Tetragonal Ti4RhIn from first principles

Ti4RhIn was derived from Hf4RhIn (P4/mmm; itself a constructed crystal) by replacing Hf by Ti.

The DFT code relaxed the cell in r2SCAN, with the DFT code's soft PAW datasets, plane waves to 500 eV, Gaussian smearing of 0.1 eV. A copy was also relaxed with the hybrid HSE06, PBEsol and the machine-learned potential MACE-MPA-0.

Computing times, on virtual CPUs of a shared AMD EPYC server
Method | k-points | One run
r2SCAN | 12×12×3 | 39 s on 1 CPU
PBEsol | 12×12×3 | 22 s on 1 CPU
r2SCAN+D3(BJ) | 12×12×3 | 25 s on 1 CPU
HSE06 | 10×10×3 | 37 s on 4 CPUs
MACE-MPA-0 | n/a | under 1 s on 1 CPU
One run is the wall time to compute the 6-atom cell from scratch, at fixed geometry with those k-points, plus any analysis of its bands, orbitals and charges, which differs between methods.

HSE06 tends to make a metal's bands too wide and its moments too large, so a GGA is often nearer to measurement. The density of states is a broadened average over interpolated bands, and can be 20% or more from the value at the Fermi level itself.

Property | r2SCAN | HSE06 | PBEsol | MACE-MPA-0
Formation energy (eV/atom) | −0.432 | −0.483 | −0.394 | −0.372
Volume per atom (Å³) | 16.89 | 16.93 | 16.48 | 17.12
Bulk modulus (GPa) | n/a | n/a | 135 | 126
Density of states at E_F (states/eV per atom) | 0.59 | 0.27 | 0.66 | n/a
Shear modulus (GPa) | n/a | n/a | 62 | 49
Debye temperature from elasticity (K) | n/a | n/a | 393 | 351
Highest phonon at Γ (cm⁻¹) | 316 | 348 | 314 | 289

It has no band gap in r2SCAN, and the states at the Fermi level are mainly Ti d. It has none in HSE06 either.

At 0 K, r2SCAN finds no imaginary vibration at the zone centre.

The crystal is tetragonal (P4/mmm). Its primitive cell in extended XYZ format, in Å:
6
Lattice="-3.0657 0 0 0 -3.0657 0 0 0 10.7817" pbc="T T T"
Rh 0 0 0
In -1.533 -1.533 5.391
Ti 0 0 3.358
Ti 0 0 7.423
Ti -1.533 -1.533 1.586
Ti -1.533 -1.533 9.196